Relaxed structures: R-3c PrAlO3(11-20) on R-3m RbHoO2(10-14)

2 cells of PrAlO3(11-20) on 3 of RbHoO2(10-14), with [2-201] along [20-2-1]; the film is strained by +1.1% and −2.6% in the plane and +0.3% along its normal. The learned potential PET-MAD placed the film on the substrate, for up to three pairs of terminations. DFT then relaxed up to 6 Å on each side of the interface, with the rest of the substrate held and the rest of the film rigid, and the same atoms of each slab alone.

The interface (28 Al, 24 Ho, 132 O, 28 Pr and 24 Rb atoms), relaxed in r2SCAN+rVV10:
236
Lattice="0 7.5995 0 -10.3366 0 0 0 0 53.76" pbc="T T F"
Rb -8.606 4.194 7.384
Rb -5.16 4.194 7.384
Rb -1.715 4.194 7.384
O -6.895 6.556 7.679
O -3.449 6.556 7.679
O -0.004 6.556 7.679
Ho -8.616 0.349 7.944
Ho -5.17 0.349 7.944
Ho -1.725 0.349 7.944
O -6.893 1.918 8.052
O -3.448 1.918 8.052
O -0.002 1.918 8.052
O -8.615 0.527 10.124
O -5.17 0.527 10.124
O -1.724 0.527 10.124
Ho -6.892 2.07 10.331
Ho -3.447 2.07 10.331
Ho -0.001 2.07 10.331
Rb -10.334 5.758 10.333
Rb -6.888 5.758 10.333
Rb -3.443 5.758 10.333
O -8.615 3.526 10.616
O -5.17 3.526 10.616
O -1.724 3.526 10.616
O -6.891 2.098 12.673
O -3.446 2.098 12.673
O 0 2.098 12.673
Ho -8.614 3.588 12.925
Ho -5.168 3.588 12.925
Ho -1.723 3.588 12.925
Rb -8.614 7.388 12.925
Rb -5.168 7.388 12.925
Rb -1.723 7.388 12.925
O -6.891 5.078 13.177
O -3.446 5.078 13.177
O 0 5.078 13.177
O -8.614 3.661 15.215
O -5.168 3.661 15.215
O -1.723 3.661 15.215
Rb -6.891 1.351 15.467
Rb -3.446 1.351 15.467
Rb 0 1.351 15.467
Ho -6.891 5.151 15.467
Ho -3.446 5.151 15.467
Ho 0 5.151 15.467
O -8.614 6.641 15.719
O -5.168 6.641 15.719
O -1.723 6.641 15.719
O -6.891 5.223 17.758
O -3.446 5.223 17.758
O 0 5.223 17.758
Rb -8.614 2.913 18.009
Rb -5.168 2.913 18.009
Rb -1.723 2.913 18.009
Ho -8.614 6.713 18.009
Ho -5.168 6.713 18.009
Ho -1.723 6.713 18.009
O -6.891 0.603 18.261
O -3.446 0.603 18.261
O 0 0.603 18.261
O -8.614 6.785 20.3
O -5.168 6.785 20.3
O -1.723 6.785 20.3
Ho -6.891 0.675 20.552
Ho -3.446 0.675 20.552
Ho 0 0.675 20.552
Rb -6.891 4.475 20.552
Rb -3.446 4.475 20.552
Rb 0 4.475 20.552
O -8.614 2.165 20.804
O -5.168 2.165 20.804
O -1.723 2.165 20.804
O -6.883 0.769 22.808
O -3.451 0.74 22.857
O -0.009 0.741 22.855
Rb -8.649 6.039 23.033
Ho -8.636 2.207 23.051
Ho -5.143 2.224 23.101
Ho -1.74 2.236 23.145
Rb -5.14 6.093 23.157
Rb -1.713 6.06 23.218
O -6.87 3.763 23.297
O -0.028 3.692 23.363
O -3.452 3.766 23.495
O -8.535 2.274 25.289
O -5.217 2.317 25.337
O -1.759 2.261 25.39
Ho -6.952 3.829 25.425
Rb -6.946 0.01 25.56
O -8.663 5.204 25.593
Rb -10.272 0.049 25.75
Ho -10.246 3.69 25.65
Ho -3.491 3.695 25.809
Rb -3.428 0.08 25.966
O -5.283 5.234 26.195
O -1.577 4.954 26.462
O -4.305 3.337 27.963
O -9.745 3.406 27.958
O -6.607 7.467 28.112
O -1.56 7.518 28.066
Pr -5.547 5.423 28.573
Pr -0.588 5.417 28.599
O -8.219 5.453 28.897
O -3.074 5.478 29.029
Pr -5.588 1.665 29.141
O -8.209 1.642 29.222
Pr -0.445 1.643 29.167
Al -8.381 3.602 29.174
Al -8.026 7.289 29.231
Al -3.141 3.565 29.278
Al -2.876 7.334 29.308
O -3.008 1.632 29.375
O -6.707 3.67 30.035
O -1.536 3.694 30.14
O -9.675 7.238 30.146
O -4.522 7.248 30.169
O -9.3 3.623 30.695
O -4.146 3.631 30.721
O -1.922 7.238 30.769
O -7.121 7.262 30.752
O -5.631 1.66 31.591
O -0.46 1.655 31.601
Pr -8.204 1.64 31.792
Al -5.608 3.564 31.783
Al -0.428 3.567 31.787
Pr -8.211 5.444 31.804
Pr -3.045 5.443 31.826
Al -5.633 7.33 31.778
Al -0.445 7.324 31.788
Pr -3.035 1.638 31.851
O -5.624 5.441 32.011
O -0.434 5.442 32.026
O -7.038 3.417 32.973
O -1.862 3.421 32.994
O -9.368 7.485 32.994
O -4.209 7.476 32.999
O -9.621 3.388 33.277
O -4.457 3.391 33.282
O -6.771 7.506 33.29
O -1.603 7.504 33.294
O -8.201 5.448 34.242
O -3.033 5.448 34.242
Pr -5.619 1.649 34.476
Pr -0.45 1.649 34.476
Al -8.202 3.548 34.481
Al -3.033 3.548 34.481
Pr -5.618 5.449 34.486
Pr -0.45 5.449 34.486
Al -8.202 7.348 34.481
Al -3.033 7.348 34.481
O -8.203 1.648 34.72
O -3.035 1.648 34.72
O -6.867 3.718 35.761
O -1.699 3.718 35.761
O -9.535 7.178 35.763
O -4.367 7.178 35.763
O -9.451 3.719 35.876
O -4.282 3.719 35.876
O -6.951 7.178 35.874
O -1.783 7.178 35.874
O -5.617 1.648 36.918
O -0.449 1.648 36.918
Pr -8.202 1.649 37.163
Pr -3.034 1.649 37.163
Al -5.618 3.548 37.157
Al -0.449 3.548 37.157
Pr -8.203 5.449 37.152
Pr -3.034 5.449 37.152
Al -5.618 7.348 37.157
Al -0.449 7.348 37.157
O -5.619 5.447 37.396
O -0.451 5.447 37.396
O -6.951 3.378 38.439
O -1.783 3.378 38.439
O -9.451 7.517 38.437
O -4.283 7.517 38.437
O -9.535 3.378 38.55
O -4.367 3.378 38.55
O -6.866 7.519 38.552
O -1.698 7.519 38.552
O -8.201 5.448 39.594
O -3.033 5.448 39.594
Pr -5.619 1.649 39.828
Pr -0.45 1.649 39.828
Al -8.202 3.548 39.833
Al -3.033 3.548 39.833
Pr -5.618 5.449 39.839
Pr -0.45 5.449 39.839
Al -8.202 7.348 39.833
Al -3.033 7.348 39.833
O -8.203 1.648 40.072
O -3.035 1.648 40.072
O -6.797 3.677 41.049
O -1.629 3.677 41.049
O -9.607 7.216 41.05
O -4.438 7.216 41.05
O -9.391 3.666 41.29
O -4.223 3.666 41.29
O -7.013 7.229 41.289
O -1.844 7.229 41.289
O -5.616 1.648 42.388
O -0.448 1.648 42.388
Pr -8.203 1.65 42.506
Pr -3.035 1.65 42.506
Al -5.615 3.559 42.529
Al -0.447 3.559 42.529
Pr -8.203 5.449 42.537
Pr -3.035 5.449 42.537
Al -5.622 7.337 42.528
Al -0.453 7.337 42.528
O -5.618 5.447 42.677
O -0.449 5.447 42.677
O -7.052 3.472 43.631
O -1.883 3.472 43.631
O -9.354 7.421 43.629
O -4.185 7.421 43.629
O -9.608 3.48 44.122
O -4.439 3.48 44.122
O -6.797 7.415 44.118
O -1.628 7.415 44.118
Al -8.013 3.524 45.131
Al -2.845 3.524 45.131
Al -8.391 7.373 45.13
Al -3.222 7.373 45.13
O -8.201 5.449 45.175
O -3.033 5.449 45.175
Pr -5.617 5.451 45.286
Pr -0.449 5.451 45.286
O -8.202 1.647 45.352
Pr -5.618 1.649 45.36
O -3.034 1.647 45.352
Pr -0.45 1.649 45.36
O -6.604 3.578 46.267
O -1.435 3.578 46.267
O -9.804 7.319 46.264
O -4.635 7.319 46.264

The strained slab of R-3c PrAlO3(11-20) alone (28 Al, 84 O and 28 Pr atoms), relaxed in r2SCAN+rVV10:
140
Lattice="0 7.5995 0 -10.3366 0 0 0 0 32" pbc="T T F"
O -9.827 3.537 6.93
O -4.659 3.537 6.93
O -6.608 7.402 6.929
O -1.44 7.402 6.929
O -8.218 5.469 7.839
O -3.05 5.469 7.839
Pr -5.634 1.67 7.922
Pr -0.465 1.67 7.922
Pr -5.634 5.469 7.851
Pr -0.465 5.469 7.851
O -8.218 1.67 8.045
O -3.05 1.67 8.044
Al -8.413 3.601 8.043
Al -3.245 3.601 8.042
Al -8.022 7.338 8.042
Al -2.854 7.337 8.042
O -6.797 3.649 9.038
O -1.628 3.649 9.038
O -9.639 7.29 9.038
O -4.471 7.29 9.038
O -9.345 3.657 9.565
O -4.176 3.657 9.565
O -7.091 7.282 9.565
O -1.923 7.282 9.565
O -5.633 1.67 10.446
O -0.465 1.67 10.446
Pr -8.218 1.669 10.621
Pr -3.05 1.669 10.621
Al -5.633 3.556 10.641
Al -0.465 3.556 10.641
Al -5.634 7.383 10.641
Al -0.466 7.382 10.641
Pr -8.218 5.469 10.662
Pr -3.05 5.469 10.662
O -5.634 5.47 10.796
O -0.466 5.469 10.796
O -7.05 3.437 11.846
O -1.881 3.437 11.846
O -9.386 7.501 11.846
O -4.218 7.501 11.846
O -9.646 3.424 12.129
O -4.478 3.424 12.129
O -6.79 7.516 12.128
O -1.621 7.516 12.128
O -8.217 5.469 13.086
O -3.049 5.469 13.086
Pr -5.634 1.671 13.32
Pr -0.466 1.671 13.32
Al -8.217 3.57 13.325
Al -3.049 3.57 13.325
Pr -5.634 5.471 13.33
Pr -0.465 5.471 13.33
Al -8.217 7.369 13.325
Al -3.049 7.369 13.325
O -8.219 1.669 13.563
O -3.05 1.669 13.563
O -6.882 3.739 14.605
O -1.714 3.739 14.605
O -9.551 7.199 14.607
O -4.382 7.199 14.607
O -9.466 3.741 14.72
O -4.298 3.741 14.72
O -6.967 7.199 14.718
O -1.798 7.199 14.718
O -5.633 1.669 15.762
O -0.464 1.669 15.762
Pr -8.218 1.671 16.006
Pr -3.05 1.671 16.006
Al -5.633 3.569 16.001
Al -0.465 3.569 16.001
Pr -8.218 5.471 15.996
Pr -3.05 5.471 15.996
Al -5.633 7.369 16.001
Al -0.465 7.369 16.001
O -5.635 5.469 16.239
O -0.466 5.469 16.239
O -6.967 3.4 17.283
O -1.798 3.4 17.283
O -9.466 7.539 17.281
O -4.298 7.539 17.281
O -9.551 3.4 17.394
O -4.383 3.4 17.394
O -6.882 7.54 17.396
O -1.714 7.54 17.396
O -8.217 5.469 18.438
O -3.049 5.469 18.438
Pr -5.634 1.671 18.672
Pr -0.466 1.671 18.672
Al -8.217 3.57 18.677
Al -3.049 3.57 18.677
Pr -5.634 5.471 18.682
Pr -0.465 5.471 18.682
Al -8.217 7.369 18.677
Al -3.049 7.369 18.677
O -8.219 1.669 18.915
O -3.05 1.669 18.915
O -6.812 3.698 19.893
O -1.644 3.698 19.893
O -9.622 7.238 19.894
O -4.454 7.238 19.894
O -9.407 3.688 20.134
O -4.238 3.688 20.134
O -7.028 7.25 20.133
O -1.86 7.25 20.133
O -5.632 1.67 21.232
O -0.463 1.67 21.232
Pr -8.219 1.671 21.35
Pr -3.051 1.671 21.35
Al -5.63 3.58 21.373
Al -0.462 3.58 21.373
Pr -8.219 5.471 21.381
Pr -3.05 5.471 21.381
Al -5.637 7.358 21.371
Al -0.469 7.358 21.371
O -5.633 5.469 21.521
O -0.465 5.469 21.521
O -7.067 3.494 22.475
O -1.899 3.494 22.475
O -9.369 7.442 22.473
O -4.201 7.442 22.473
O -9.623 3.502 22.966
O -4.455 3.502 22.966
O -6.812 7.436 22.962
O -1.644 7.436 22.962
Al -8.029 3.545 23.975
Al -2.861 3.545 23.975
O -8.217 5.47 24.019
O -3.048 5.47 24.019
Al -8.406 7.394 23.974
Al -3.238 7.394 23.974
Pr -5.633 5.472 24.13
Pr -0.465 5.472 24.13
O -8.218 1.668 24.196
Pr -5.634 1.671 24.204
O -3.05 1.668 24.196
Pr -0.465 1.671 24.204
O -6.619 3.599 25.111
O -1.451 3.599 25.111
O -9.819 7.34 25.108
O -4.651 7.34 25.108

The interface (28 Al, 24 Ho, 132 O, 28 Pr and 24 Rb atoms), relaxed in r2SCAN+rVV10:
236
Lattice="0 7.5995 0 -10.3366 0 0 0 0 53.76" pbc="T T F"
Rb -8.606 4.194 7.37
Rb -5.16 4.194 7.37
Rb -1.715 4.194 7.37
O -6.895 6.556 7.665
O -3.449 6.556 7.665
O -0.004 6.556 7.665
Ho -8.616 0.349 7.931
Ho -5.17 0.349 7.931
Ho -1.725 0.349 7.931
O -6.893 1.918 8.038
O -3.448 1.918 8.038
O -0.002 1.918 8.038
O -8.615 0.527 10.11
O -5.17 0.527 10.11
O -1.724 0.527 10.11
Ho -6.892 2.07 10.317
Ho -3.447 2.07 10.317
Ho -0.001 2.07 10.317
Rb -10.334 5.758 10.319
Rb -6.888 5.758 10.319
Rb -3.443 5.758 10.319
O -8.615 3.526 10.602
O -5.17 3.526 10.602
O -1.724 3.526 10.602
O -6.891 2.098 12.659
O -3.446 2.098 12.659
O 0 2.098 12.659
Ho -8.614 3.588 12.911
Ho -5.168 3.588 12.911
Ho -1.723 3.588 12.911
Rb -8.614 7.388 12.911
Rb -5.168 7.388 12.911
Rb -1.723 7.388 12.911
O -6.891 5.078 13.163
O -3.446 5.078 13.163
O 0 5.078 13.163
O -8.614 3.661 15.201
O -5.168 3.661 15.201
O -1.723 3.661 15.201
Rb -6.891 1.351 15.453
Rb -3.446 1.351 15.453
Rb 0 1.351 15.453
Ho -6.891 5.151 15.453
Ho -3.446 5.151 15.453
Ho 0 5.151 15.453
O -8.614 6.641 15.705
O -5.168 6.641 15.705
O -1.723 6.641 15.705
O -6.891 5.223 17.744
O -3.446 5.223 17.744
O 0 5.223 17.744
Rb -8.614 2.913 17.996
Rb -5.168 2.913 17.996
Rb -1.723 2.913 17.996
Ho -8.614 6.713 17.996
Ho -5.168 6.713 17.996
Ho -1.723 6.713 17.996
O -6.891 0.603 18.247
O -3.446 0.603 18.247
O 0 0.603 18.247
O -8.614 6.785 20.286
O -5.168 6.785 20.286
O -1.723 6.785 20.286
Ho -6.891 0.675 20.538
Ho -3.446 0.675 20.538
Ho 0 0.675 20.538
Rb -6.891 4.475 20.538
Rb -3.446 4.475 20.538
Rb 0 4.475 20.538
O -8.614 2.165 20.79
O -5.168 2.165 20.79
O -1.723 2.165 20.79
O -0.002 0.747 22.837
O -6.913 0.755 22.818
O -3.445 0.754 22.823
Ho -5.192 2.202 23.04
Rb -5.184 6.054 23.03
Ho -1.71 2.214 23.09
Ho -8.634 2.252 23.126
Rb -8.615 6.043 23.145
Rb -1.747 6.112 23.197
O -3.428 3.749 23.267
O -6.925 3.696 23.368
O -0.015 3.764 23.493
O -5.1 2.275 25.271
O -1.773 2.312 25.328
O -8.653 2.299 25.407
Ho -3.522 3.83 25.398
Rb -6.857 0.005 25.581
O -5.199 5.201 25.559
Ho -6.787 3.692 25.661
Rb -10.311 0.023 25.775
Ho -0.068 3.657 25.809
Rb -3.57 0.124 26.005
O -1.886 5.209 26.171
O -8.417 5.08 26.496
O -6.234 3.417 27.988
O -0.777 3.357 27.989
O -6.204 7.462 28.121
O -1.014 7.497 28.161
Pr -1.982 5.411 28.509
Pr -7.362 5.445 28.555
O -4.663 5.433 28.896
O -4.435 1.662 29.132
O -9.932 5.465 29.094
Al -4.821 3.596 29.199
O -9.591 1.621 29.301
Pr -7.185 1.641 29.275
Pr -2.024 1.671 29.291
Al -9.917 3.554 29.302
Al -9.97 7.334 29.345
Al -4.8 7.276 29.262
O -3.214 7.157 30.229
O -3.261 3.742 30.267
O -8.413 3.766 30.306
O -8.374 7.119 30.269
O -5.842 3.535 30.645
O -0.688 3.516 30.669
O -5.775 7.36 30.745
O -0.621 7.384 30.798
O -7.365 1.649 31.667
O -2.214 1.653 31.678
Al -7.25 3.574 31.826
Al -2.096 3.574 31.824
Pr -9.795 5.443 31.803
Pr -4.616 5.431 31.787
Al -7.262 7.322 31.83
Al -2.112 7.328 31.832
Pr -9.876 1.66 31.942
Pr -4.706 1.663 31.905
O -7.204 5.448 32.077
O -2.056 5.449 32.064
O -3.424 3.448 33.144
O -8.667 7.453 33.071
O -3.508 7.454 33.063
O -6.005 3.344 33.207
O -8.584 3.447 33.152
O -0.845 3.354 33.216
O -0.938 7.545 33.317
O -6.096 7.552 33.302
O -9.869 5.457 34.28
O -4.7 5.457 34.28
Pr -7.286 1.655 34.513
Pr -2.118 1.655 34.513
Al -9.869 3.557 34.518
Al -4.701 3.557 34.518
Pr -7.286 5.455 34.524
Pr -2.117 5.455 34.524
Al -9.869 7.356 34.518
Al -4.701 7.356 34.518
O -9.871 1.657 34.757
O -4.702 1.657 34.757
O -6.034 3.726 35.801
O -0.866 3.726 35.801
O -8.534 7.187 35.798
O -3.366 7.187 35.798
O -8.619 3.726 35.912
O -3.45 3.726 35.912
O -5.95 7.185 35.913
O -0.781 7.185 35.913
O -7.285 1.657 36.956
O -2.116 1.657 36.956
Pr -9.87 1.656 37.2
Pr -4.702 1.656 37.2
Al -7.285 3.556 37.194
Al -2.117 3.556 37.194
Pr -9.87 5.455 37.189
Pr -4.702 5.455 37.189
Al -7.285 7.356 37.194
Al -2.117 7.356 37.194
O -7.287 5.457 37.433
O -2.118 5.457 37.433
O -5.95 3.387 38.474
O -0.782 3.387 38.474
O -8.618 7.526 38.477
O -3.45 7.526 38.477
O -8.534 3.385 38.59
O -3.366 3.385 38.59
O -6.035 7.526 38.588
O -0.866 7.526 38.588
O -9.869 5.457 39.632
O -4.7 5.457 39.632
Pr -7.286 1.655 39.865
Pr -2.118 1.655 39.865
Al -9.869 3.557 39.87
Al -4.701 3.557 39.87
Pr -7.286 5.455 39.876
Pr -2.117 5.455 39.876
Al -9.869 7.356 39.87
Al -4.701 7.356 39.87
O -9.871 1.657 40.109
O -4.702 1.657 40.109
O -6.079 3.691 41.114
O -0.911 3.691 41.114
O -8.585 7.215 41.222
O -6.006 7.214 41.189
O -3.417 7.215 41.222
O -0.837 7.214 41.189
O -8.655 3.705 41.295
O -3.487 3.705 41.295
O -7.326 1.658 42.392
O -2.158 1.658 42.392
Pr -9.836 1.642 42.539
Pr -4.668 1.642 42.539
Al -7.292 3.565 42.567
Al -2.123 3.565 42.567
Pr -9.865 5.463 42.571
Pr -4.696 5.463 42.571
Al -7.285 7.347 42.566
Al -2.116 7.347 42.566
O -7.266 5.456 42.741
O -2.097 5.456 42.741
O -5.866 3.44 43.713
O -0.697 3.44 43.713
O -5.912 7.489 43.76
O -0.744 7.489 43.76
O -8.526 7.427 44.027
O -3.358 7.427 44.027
O -8.482 3.482 44.081
O -3.314 3.482 44.081
Al -9.992 3.518 45.172
Al -4.823 3.518 45.172
O -9.753 5.461 45.248
O -4.585 5.461 45.248
Al -10.004 7.387 45.185
Al -4.836 7.387 45.185
Pr -7.223 5.451 45.327
Pr -2.054 5.451 45.327
Pr -7.208 1.647 45.367
Pr -2.04 1.647 45.367
O -9.702 1.649 45.481
O -4.534 1.649 45.481
O -6.268 3.58 46.281
O -1.1 3.58 46.281
O -6.282 7.324 46.308
O -1.114 7.324 46.308

The strained slab of R-3c PrAlO3(11-20) alone (28 Al, 84 O and 28 Pr atoms), relaxed in r2SCAN+rVV10:
140
Lattice="0 7.5995 0 -10.3366 0 0 0 0 32" pbc="T T F"
O -6.328 3.524 6.914
O -1.16 3.524 6.914
O -6.315 7.403 6.947
O -1.147 7.403 6.948
O -9.719 5.461 7.697
O -4.551 5.461 7.697
Pr -7.274 1.667 7.904
Pr -2.107 1.667 7.904
Pr -7.254 5.462 7.86
Pr -2.085 5.462 7.86
O -9.792 1.675 8.023
O -4.624 1.675 8.024
Al -10.056 3.618 8.019
Al -4.887 3.618 8.019
Al -10.04 7.314 8.036
Al -4.871 7.314 8.036
O -8.531 7.263 9.139
O -3.362 7.263 9.139
O -8.579 3.669 9.198
O -3.411 3.669 9.198
O -5.955 3.77 9.442
O -0.787 3.77 9.442
O -5.903 7.193 9.498
O -0.735 7.193 9.498
O -7.279 1.669 10.388
O -2.11 1.669 10.388
Pr -9.898 1.681 10.625
Pr -4.729 1.681 10.625
Al -7.315 3.563 10.639
Al -2.147 3.563 10.639
Al -7.325 7.376 10.638
Al -2.157 7.376 10.638
Pr -9.854 5.458 10.659
Pr -4.686 5.458 10.659
O -7.375 5.472 10.867
O -2.207 5.471 10.866
O -8.696 7.557 11.888
O -3.528 7.557 11.888
O -8.614 3.389 11.971
O -6.034 3.396 11.999
O -3.446 3.389 11.971
O -0.865 3.396 11.999
O -6.122 7.527 12.086
O -0.954 7.527 12.086
O -9.899 5.47 13.085
O -4.731 5.47 13.085
Pr -7.317 1.669 13.319
Pr -2.148 1.669 13.319
Al -9.9 3.57 13.324
Al -4.732 3.57 13.324
Pr -7.316 5.469 13.329
Pr -2.148 5.469 13.329
Al -9.9 7.37 13.323
Al -4.732 7.37 13.323
O -9.901 1.671 13.562
O -4.733 1.671 13.562
O -6.065 3.74 14.606
O -0.897 3.74 14.606
O -8.565 7.2 14.604
O -3.397 7.2 14.604
O -8.649 3.74 14.717
O -3.481 3.74 14.717
O -5.98 7.199 14.719
O -0.812 7.199 14.719
O -7.315 1.671 15.761
O -2.147 1.671 15.761
Pr -9.9 1.669 16.005
Pr -4.732 1.669 16.005
Al -7.316 3.57 15.999
Al -2.147 3.57 15.999
Pr -9.901 5.469 15.995
Pr -4.733 5.469 15.995
Al -7.316 7.37 16
Al -2.147 7.37 16
O -7.317 5.471 16.238
O -2.149 5.471 16.238
O -5.981 3.401 17.28
O -0.812 3.401 17.28
O -8.649 7.54 17.282
O -3.481 7.54 17.282
O -8.565 3.399 17.395
O -3.396 3.399 17.395
O -6.065 7.54 17.393
O -0.897 7.54 17.393
O -9.899 5.47 18.437
O -4.731 5.47 18.437
Pr -7.317 1.669 18.671
Pr -2.148 1.669 18.671
Al -9.9 3.57 18.676
Al -4.732 3.57 18.676
Pr -7.316 5.469 18.681
Pr -2.148 5.469 18.681
Al -9.9 7.37 18.675
Al -4.732 7.37 18.675
O -9.901 1.671 18.914
O -4.733 1.671 18.914
O -6.11 3.704 19.919
O -0.941 3.704 19.919
O -8.616 7.229 20.027
O -6.036 7.228 19.995
O -3.447 7.229 20.027
O -0.868 7.228 19.995
O -8.686 3.719 20.101
O -3.518 3.719 20.101
O -7.357 1.672 21.197
O -2.189 1.672 21.197
Pr -9.867 1.656 21.345
Pr -4.698 1.656 21.345
Al -7.322 3.579 21.372
Al -2.154 3.579 21.372
Pr -9.895 5.477 21.377
Pr -4.727 5.477 21.377
Al -7.315 7.361 21.371
Al -2.147 7.361 21.371
O -7.296 5.469 21.546
O -2.128 5.469 21.546
O -5.896 3.453 22.518
O -0.728 3.453 22.518
O -5.943 7.503 22.566
O -0.775 7.503 22.566
O -8.557 7.441 22.832
O -3.389 7.441 22.832
O -8.513 3.495 22.886
O -3.344 3.495 22.886
Al -10.022 3.531 23.977
Al -4.854 3.531 23.977
Al -10.035 7.401 23.991
Al -4.866 7.401 23.991
O -9.783 5.474 24.053
Pr -7.253 5.465 24.132
O -4.615 5.474 24.053
Pr -2.085 5.465 24.132
Pr -7.239 1.66 24.172
Pr -2.071 1.66 24.172
O -9.733 1.663 24.286
O -4.565 1.663 24.286
O -6.299 3.594 25.087
O -1.131 3.594 25.087
O -6.313 7.338 25.114
O -1.144 7.338 25.114
